Relaxed surfaces of HfSSe2 (P21/m)

Miller indices refer to the conventional cell with roughly a = 5.2 Å, b = 3.6 Å, c = 9.3 Å, beta = 97.5°. A slab's termination, or an adsorbate's site, needn't be the most stable one. Unless it was free, the lattice is the bulk crystal's, which may come from another functional.

A (001) slab (4 Hf, 4 S and 8 Se atoms), relaxed in r2SCAN+rVV10:
16
Lattice="3.6711 0 0 0 5.2523 0 0 0 30.3304" pbc="T T F"
Se 0.918 0.479 7.497
Se 0.918 3.378 7.534
Hf 2.753 4.568 9.171
S 2.753 1.935 10.078
S 0.918 4.567 10.977
Hf 0.918 1.932 11.884
Se 2.753 3.133 13.506
Se 2.753 0.779 13.57
Se 0.918 2.119 16.824
Se 0.918 4.473 16.761
Hf 2.753 3.32 18.447
S 2.753 0.685 19.353
S 0.918 3.317 20.253
Hf 0.918 0.684 21.16
Se 2.753 1.874 22.796
Se 2.753 4.773 22.834

A (10-3) slab (8 Hf, 8 S and 16 Se atoms), relaxed in r2SCAN+rVV10:
32
Lattice="3.6711 0 0 0 17.2078 0 0 0 28.4293" pbc="T T F"
Se 2.753 4.801 7.538
Se 2.753 2.735 8.66
S 0.918 7.19 8.985
Hf 0.918 4.568 9.532
Se 2.753 0.245 10.337
Hf 2.753 7.958 10.531
Se 0.918 10 10.857
S 2.753 5.434 11.148
Se 2.753 15.472 11.594
S 0.918 2.796 11.733
Hf 0.918 0.138 12.362
Se 0.918 8.324 12.535
Se 2.753 12.937 13.098
Hf 2.753 3.75 13.282
S 2.753 1.089 13.908
Se 0.918 5.649 13.938
Se 2.753 11.05 14.492
S 0.918 15.611 14.522
Hf 0.918 12.949 15.147
Se 0.918 3.762 15.332
Se 2.753 8.376 15.894
Hf 2.753 16.561 16.067
S 2.753 13.903 16.697
Se 0.918 1.228 16.835
S 0.918 11.265 17.281
Se 2.753 6.7 17.573
Hf 0.918 8.742 17.899
Se 0.918 16.455 18.092
Hf 2.753 12.132 18.898
S 2.753 9.509 19.445
Se 0.918 13.965 19.769
Se 0.918 11.899 20.891

A (102) slab (8 Hf, 8 S and 16 Se atoms), relaxed in r2SCAN+rVV10:
32
Lattice="3.6711 0 0 0 14.954 0 0 0 32.5245" pbc="T T F"
Se 0.918 2.92 7.711
Se 0.918 5.082 8.684
Hf 2.753 3.326 9.731
Se 0.918 7.33 10.758
S 0.918 2.129 10.978
S 2.753 4.767 11.889
Se 0.918 9.266 12.089
Hf 2.753 7.337 12.774
Hf 0.918 3.531 13.248
Se 2.753 1.574 13.728
Se 0.918 11.525 14.001
S 0.918 6.198 14.188
S 2.753 8.808 15.089
Se 2.753 3.36 15.256
Se 0.918 13.365 15.457
Hf 2.753 11.417 16.025
Hf 0.918 7.665 16.5
Se 2.753 5.716 17.068
Se 0.918 0.768 17.269
S 0.918 10.273 17.436
S 2.753 12.883 18.337
Se 2.753 7.556 18.523
Se 0.918 2.553 18.797
Hf 2.753 0.596 19.277
Hf 0.918 11.744 19.751
Se 2.753 9.815 20.436
S 0.918 14.314 20.636
S 2.753 1.998 21.547
Se 2.753 11.751 21.767
Hf 0.918 0.801 22.793
Se 2.753 13.999 23.841
Se 2.753 1.207 24.814

A (10-2) slab (6 Hf, 6 S and 12 Se atoms), relaxed in r2SCAN+rVV10:
24
Lattice="3.6711 0 0 0 13.0869 0 0 0 26.5054" pbc="T T F"
Se 2.753 4.458 7.497
S 0.918 7.117 8.391
Se 2.753 2.699 9.056
Hf 0.918 4.678 9.496
Se 0.918 10.264 9.628
Hf 2.753 8.198 9.738
S 2.753 5.874 10.888
Se 2.753 0.565 11.177
Se 0.918 8.978 11.619
S 0.918 3.422 12.005
Se 2.753 12.072 12.91
Hf 0.918 0.979 13.174
Hf 2.753 4.676 13.331
Se 0.918 6.67 13.595
S 2.753 2.233 14.501
Se 2.753 9.764 14.887
Se 0.918 5.091 15.329
S 0.918 12.868 15.618
Hf 0.918 10.544 16.768
Se 2.753 8.478 16.877
Hf 2.753 0.978 17.009
Se 0.918 2.956 17.45
S 2.753 11.625 18.115
Se 0.918 1.197 19.008

A (101) slab (6 Hf, 6 S and 12 Se atoms), relaxed in r2SCAN+rVV10:
24
Lattice="3.6711 0 0 0 11.3037 0 0 0 31.1192" pbc="T T F"
Se 0.918 4.816 7.611
Se 0.918 6.597 9.175
Hf 2.753 4.61 9.663
S 0.918 3.102 10.507
Se 0.918 8.172 11.815
S 2.753 5.366 12.14
Se 2.753 1.775 12.988
Hf 0.918 3.789 13.086
Hf 2.753 7.56 13.741
Se 0.918 9.597 13.681
S 0.918 6.044 14.755
Se 2.753 3.051 14.959
Se 0.918 11.272 16.16
S 2.753 8.279 16.365
Se 2.753 4.726 17.438
Hf 0.918 6.763 17.378
Hf 2.753 10.534 18.034
Se 0.918 1.245 18.131
S 0.918 8.957 18.979
Se 2.753 6.151 19.305
S 2.753 11.221 20.612
Hf 0.918 9.713 21.457
Se 2.753 7.726 21.944
Se 2.753 9.507 23.508

A (10-1) slab (6 Hf, 6 S and 12 Se atoms), relaxed in r2SCAN+rVV10:
24
Lattice="3.6711 0 0 0 10.0795 0 0 0 27.402" pbc="T T F"
S 0.918 4.108 7.59
Se 0.918 7.489 7.587
Se 2.753 1.293 7.743
Hf 2.753 5.61 8.448
Hf 0.918 2.255 9.515
Se 2.753 0.269 9.856
Se 0.918 7.025 9.91
S 2.753 3.878 10.375
S 0.918 2.004 12.321
Se 0.918 5.613 12.607
Se 2.753 9.13 12.607
Hf 2.753 3.655 13.089
Hf 0.918 0.162 14.313
Se 0.918 4.767 14.795
Se 2.753 8.283 14.795
S 2.753 1.813 15.081
S 0.918 10.018 17.027
Se 0.918 3.547 17.546
Se 2.753 6.871 17.492
Hf 2.753 1.562 17.887
Hf 0.918 8.286 18.954
Se 0.918 2.524 19.659
Se 2.753 6.407 19.815
S 2.753 9.788 19.812

A (100) slab (6 Hf, 6 S and 12 Se atoms), relaxed in r2SCAN+rVV10:
24
Lattice="3.6711 0 0 0 9.3327 0 0 0 29.494" pbc="T T F"
Se 2.753 1.347 7.33
S 2.753 4.592 8.269
Hf 0.918 2.914 8.677
Se 0.918 7.222 9.191
Se 2.753 1.154 9.689
Hf 2.753 5.832 10.64
S 0.918 4.033 11.013
Se 0.918 7.665 11.496
Se 2.753 1.736 12.693
S 2.753 5.303 13.393
Hf 0.918 3.504 13.675
Se 0.918 8.04 14.468
Se 2.753 1.994 15.026
Hf 2.753 6.53 15.819
S 0.918 4.731 16.101
Se 0.918 8.298 16.801
Se 2.753 2.369 17.998
S 2.753 6.001 18.481
Hf 0.918 4.202 18.854
Se 0.918 8.88 19.805
Se 2.753 2.812 20.303
Hf 2.753 7.12 20.817
S 0.918 5.442 21.225
Se 0.918 8.687 22.164
